Relaxed structures: Fm-3m CaSe(100) on I-42m Cu2WS4(001)

8 cells of CaSe(100) on 5 of Cu2WS4(001), with [010] along [120]; the film is strained by +1.9% and +1.9% in the plane and −0.5% along its normal. The learned potential PET-MAD placed the film on the substrate, for up to three pairs of terminations. DFT then relaxed up to 6 Å on each side of the interface, with the rest of the substrate held and the rest of the film rigid, and the same atoms of each slab alone.

The interface (56 Ca, 40 Cu, 80 S, 56 Se and 20 W atoms), relaxed in r2SCAN+rVV10:
252
Lattice="5.3975 10.7949 0 -10.7949 5.3975 0 0 0 51.84" pbc="T T F"
S -6.807 3.987 6.593
S -1.409 3.987 6.593
S -9.388 6.806 6.593
S -3.991 6.806 6.593
S 1.407 6.806 6.593
S -6.807 9.384 6.593
S -1.409 9.384 6.593
S 3.988 9.385 6.593
S -3.991 12.203 6.593
S 1.407 12.203 6.593
W -2.7 2.698 7.881
Cu 0 2.694 7.896
Cu -8.098 5.398 7.893
Cu -2.701 5.398 7.893
Cu 2.697 5.398 7.893
W -8.097 8.096 7.881
Cu -5.397 8.092 7.896
W -2.7 8.096 7.881
Cu 0 8.092 7.896
W 2.698 8.096 7.881
Cu -2.701 10.795 7.893
Cu 2.697 10.795 7.893
Cu -5.397 13.489 7.896
W -2.7 13.493 7.881
Cu 0 13.489 7.896
S -1.416 1.41 9.179
S -3.988 3.984 9.179
S 1.409 3.984 9.179
S -6.813 6.808 9.179
S -1.416 6.808 9.179
S -3.988 9.381 9.179
S 1.409 9.381 9.179
S -6.813 12.205 9.179
S -1.416 12.205 9.179
S -3.988 14.779 9.179
S -6.686 4.109 11.711
S -1.288 4.11 11.711
S -9.507 6.686 11.711
S -4.109 6.686 11.711
S 1.288 6.686 11.711
S -6.685 9.507 11.711
S -1.288 9.507 11.711
S 4.11 9.507 11.711
S -4.109 12.083 11.711
S 1.288 12.083 11.711
W 0 0 13
Cu -5.397 2.699 13
Cu 0 2.699 13
Cu -8.096 5.397 13
W -5.397 5.398 13
Cu -2.699 5.397 13
W 0 5.398 13
Cu 2.699 5.398 13
Cu -5.397 8.096 13
Cu 0 8.096 13
W -5.397 10.795 13
Cu -2.699 10.795 13
W 0 10.795 13
Cu 2.699 10.795 13
Cu -5.397 13.494 13
S -1.288 1.288 14.289
S -4.109 4.109 14.289
S 1.288 4.11 14.289
S -6.686 6.686 14.289
S -1.288 6.686 14.289
S -4.109 9.507 14.289
S 1.288 9.507 14.289
S -6.685 12.083 14.289
S -1.288 12.083 14.289
S -4.109 14.904 14.289
S -6.808 3.987 16.763
S -1.411 3.987 16.763
S -9.384 6.808 16.763
S -3.987 6.808 16.763
S 1.411 6.808 16.763
S -6.808 9.384 16.763
S -1.411 9.384 16.763
S 3.987 9.384 16.763
S -3.987 12.206 16.763
S 1.411 12.206 16.763
Cu -5.397 2.699 18.052
W -2.699 2.699 18.052
Cu 0 2.699 18.052
Cu -8.096 5.397 18.052
Cu -2.699 5.397 18.052
Cu 2.699 5.398 18.052
W -8.096 8.096 18.052
Cu -5.397 8.096 18.052
W -2.699 8.096 18.052
Cu 0 8.096 18.052
W 2.699 8.096 18.052
Cu -2.699 10.795 18.052
Cu 2.699 10.795 18.052
Cu -5.397 13.494 18.052
W -2.699 13.494 18.052
S -1.411 1.411 19.341
S -3.987 3.987 19.341
S 1.411 3.987 19.341
S -6.808 6.808 19.341
S -1.411 6.808 19.341
S -3.987 9.384 19.341
S 1.411 9.384 19.341
S -6.808 12.206 19.341
S -1.411 12.206 19.341
S -3.987 14.782 19.341
S 1.276 6.638 21.813
S -9.521 6.698 21.802
S -4.064 6.682 21.835
S -6.668 9.549 21.816
S -1.331 9.504 21.835
S 4.124 9.488 21.801
S -6.652 4.041 21.872
S -1.335 4.107 21.891
S -4.06 12.076 21.894
S 1.258 12.145 21.872
Cu -0.015 2.683 23.128
Cu -8.1 5.386 23.054
W -5.399 5.415 23.104
W 0.007 5.371 23.142
Cu -5.384 8.117 23.067
Cu -0.01 8.068 23.066
Cu -8.094 10.792 23.127
W -5.4 10.813 23.148
W 0.004 10.771 23.105
Cu 2.706 10.8 23.055
Cu -5.383 13.501 23.125
W -5.396 16.188 23.087
Cu -2.696 5.418 23.216
Cu -2.698 10.766 23.219
Cu 0.002 13.491 23.294
S -6.718 6.723 24.314
S 1.323 9.462 24.313
S -1.29 1.256 24.41
S 1.308 4.075 24.418
S -6.702 12.111 24.421
S -4.106 14.928 24.406
S -4.145 4.203 24.537
S -1.232 6.691 24.469
S -4.159 9.491 24.471
S -1.25 11.982 24.537
Se -1.32 3.984 27.501
Se -2.665 8.051 27.524
Se -8.06 10.744 27.53
Se -4.005 12.114 27.503
Ca -4.015 5.323 27.583
Se -6.722 6.705 27.559
Ca 0.008 6.683 27.583
Ca -9.423 8.067 27.621
Ca -5.335 9.413 27.585
Se 1.398 9.386 27.558
Ca -1.31 10.774 27.583
Ca 2.758 12.091 27.62
Ca -6.698 13.423 27.618
Se 0.039 13.444 27.565
Ca -2.683 14.798 27.626
Se -5.361 16.144 27.584
Ca -1.319 4 30.465
Se -4.011 5.351 30.489
Ca -6.707 6.703 30.488
Se 0.034 6.693 30.486
Ca -2.662 8.048 30.465
Se -9.412 8.052 30.502
Se -5.359 9.402 30.487
Ca 1.383 9.391 30.487
Ca -8.06 10.746 30.473
Se -1.313 10.744 30.489
Ca -4.006 12.094 30.466
Se 2.735 12.093 30.503
Se -6.708 13.439 30.501
Ca 0.038 13.444 30.483
Se -2.661 14.795 30.505
Ca -5.361 16.143 30.494
Se -1.313 3.999 33.425
Ca -4.011 5.349 33.425
Se -6.71 6.698 33.425
Ca 0.037 6.698 33.425
Ca -9.409 8.047 33.425
Se -2.662 8.047 33.425
Ca -5.361 9.397 33.425
Se 1.386 9.397 33.425
Se -8.06 10.746 33.425
Ca -1.313 10.746 33.425
Se -4.011 12.095 33.425
Ca 2.735 12.095 33.425
Ca -6.71 13.445 33.425
Se 0.037 13.445 33.425
Ca -2.662 14.794 33.425
Se -5.361 16.143 33.425
Ca -1.313 3.999 36.371
Se -4.011 5.349 36.371
Ca -6.71 6.698 36.371
Se 0.037 6.698 36.371
Se -9.409 8.047 36.371
Ca -2.662 8.047 36.371
Se -5.361 9.397 36.371
Ca 1.386 9.397 36.371
Ca -8.06 10.746 36.371
Se -1.313 10.746 36.371
Ca -4.011 12.095 36.371
Se 2.735 12.095 36.371
Se -6.71 13.445 36.371
Ca 0.037 13.445 36.371
Se -2.662 14.794 36.371
Ca -5.361 16.143 36.371
Se -1.313 3.999 39.317
Ca -4.011 5.349 39.317
Se -6.71 6.698 39.317
Ca 0.037 6.698 39.317
Ca -9.409 8.047 39.317
Se -2.662 8.047 39.317
Ca -5.361 9.397 39.317
Se 1.386 9.397 39.317
Se -8.06 10.746 39.317
Ca -1.313 10.746 39.317
Se -4.011 12.095 39.317
Ca 2.735 12.095 39.317
Ca -6.71 13.445 39.317
Se 0.037 13.445 39.317
Ca -2.662 14.794 39.317
Se -5.361 16.143 39.317
Se -4.013 5.347 42.237
Se 0.036 6.696 42.237
Se -9.41 8.046 42.237
Se -5.362 9.395 42.237
Se -1.314 10.745 42.237
Se 2.734 12.094 42.237
Se -6.711 13.443 42.237
Se -2.663 14.793 42.237
Ca -1.309 3.998 42.279
Ca -6.707 6.697 42.279
Ca -2.658 8.047 42.279
Ca 1.39 9.396 42.279
Ca -8.056 10.745 42.279
Ca -4.008 12.095 42.279
Ca 0.04 13.444 42.279
Ca -5.357 16.143 42.279
Ca -4.008 5.346 45.113
Ca 0.04 6.695 45.113
Ca -9.406 8.044 45.113
Ca -5.358 9.394 45.113
Ca -1.31 10.743 45.113
Ca 2.739 12.093 45.113
Ca -6.707 13.442 45.113
Ca -2.659 14.791 45.113
Se -1.311 3.997 45.224
Se -6.708 6.696 45.224
Se -2.66 8.045 45.224
Se 1.388 9.394 45.224
Se -8.058 10.744 45.224
Se -4.01 12.093 45.224
Se 0.039 13.442 45.224
Se -5.359 16.141 45.224

The strained slab of Fm-3m CaSe(100) alone (56 Ca and 56 Se atoms), relaxed in r2SCAN+rVV10:
112
Lattice="5.3975 10.7949 0 -10.7949 5.3975 0 0 0 30.72" pbc="T T F"
Se -1.313 3.998 6.506
Se -6.708 6.699 6.507
Se -2.661 8.046 6.507
Se 1.386 9.396 6.506
Se -8.06 10.745 6.506
Se -4.012 12.095 6.506
Se 0.036 13.443 6.507
Se -5.36 16.142 6.506
Ca -4.008 5.347 6.618
Ca 0.04 6.697 6.618
Ca -9.408 8.046 6.618
Ca -5.361 9.392 6.619
Ca -1.314 10.745 6.619
Ca 2.737 12.093 6.619
Ca -6.708 13.443 6.617
Ca -2.659 14.792 6.618
Ca -1.312 3.999 9.453
Se -4.012 5.349 9.492
Ca -6.709 6.697 9.453
Se 0.035 6.699 9.492
Se -9.41 8.047 9.492
Ca -2.661 8.047 9.454
Se -5.361 9.396 9.493
Ca 1.388 9.396 9.453
Ca -8.059 10.745 9.452
Se -1.314 10.746 9.494
Ca -4.01 12.094 9.452
Se 2.734 12.097 9.493
Se -6.711 13.446 9.492
Ca 0.037 13.444 9.452
Se -2.663 14.794 9.492
Ca -5.36 16.143 9.453
Se -1.313 4.001 12.415
Ca -4.012 5.351 12.415
Se -6.711 6.7 12.415
Ca 0.036 6.7 12.415
Ca -9.41 8.049 12.415
Se -2.663 8.049 12.415
Ca -5.361 9.399 12.415
Se 1.385 9.399 12.415
Se -8.06 10.748 12.415
Ca -1.313 10.748 12.415
Se -4.012 12.097 12.415
Ca 2.735 12.097 12.415
Ca -6.711 13.447 12.415
Se 0.036 13.447 12.415
Ca -2.663 14.796 12.415
Se -5.361 16.145 12.415
Ca -1.313 4.001 15.361
Se -4.012 5.351 15.361
Ca -6.711 6.7 15.361
Se 0.036 6.7 15.361
Se -9.41 8.049 15.361
Ca -2.663 8.049 15.361
Se -5.361 9.399 15.361
Ca 1.385 9.399 15.361
Ca -8.06 10.748 15.361
Se -1.313 10.748 15.361
Ca -4.012 12.097 15.361
Se 2.735 12.097 15.361
Se -6.711 13.447 15.361
Ca 0.036 13.447 15.361
Se -2.663 14.796 15.361
Ca -5.361 16.145 15.361
Se -1.313 4.001 18.307
Ca -4.012 5.351 18.307
Se -6.711 6.7 18.307
Ca 0.036 6.7 18.307
Ca -9.41 8.049 18.307
Se -2.663 8.049 18.307
Ca -5.361 9.399 18.307
Se 1.385 9.399 18.307
Se -8.06 10.748 18.307
Ca -1.313 10.748 18.307
Se -4.012 12.097 18.307
Ca 2.735 12.097 18.307
Ca -6.711 13.447 18.307
Se 0.036 13.447 18.307
Ca -2.663 14.796 18.307
Se -5.361 16.145 18.307
Se -4.013 5.349 21.227
Se 0.035 6.698 21.227
Se -9.411 8.048 21.227
Se -5.363 9.397 21.227
Se -1.314 10.746 21.227
Se 2.734 12.096 21.227
Se -6.712 13.445 21.227
Se -2.664 14.795 21.227
Ca -1.31 4 21.269
Ca -6.707 6.699 21.269
Ca -2.659 8.048 21.269
Ca 1.389 9.398 21.269
Ca -8.056 10.747 21.269
Ca -4.008 12.097 21.269
Ca 0.04 13.446 21.269
Ca -5.358 16.145 21.269
Ca -4.009 5.348 24.103
Ca 0.039 6.697 24.103
Ca -9.406 8.046 24.103
Ca -5.358 9.396 24.103
Ca -1.31 10.745 24.103
Ca 2.738 12.094 24.103
Ca -6.708 13.444 24.103
Ca -2.66 14.793 24.103
Se -1.311 3.999 24.214
Se -6.709 6.697 24.214
Se -2.661 8.047 24.214
Se 1.387 9.396 24.214
Se -8.058 10.746 24.214
Se -4.01 12.095 24.214
Se 0.038 13.444 24.214
Se -5.359 16.143 24.214
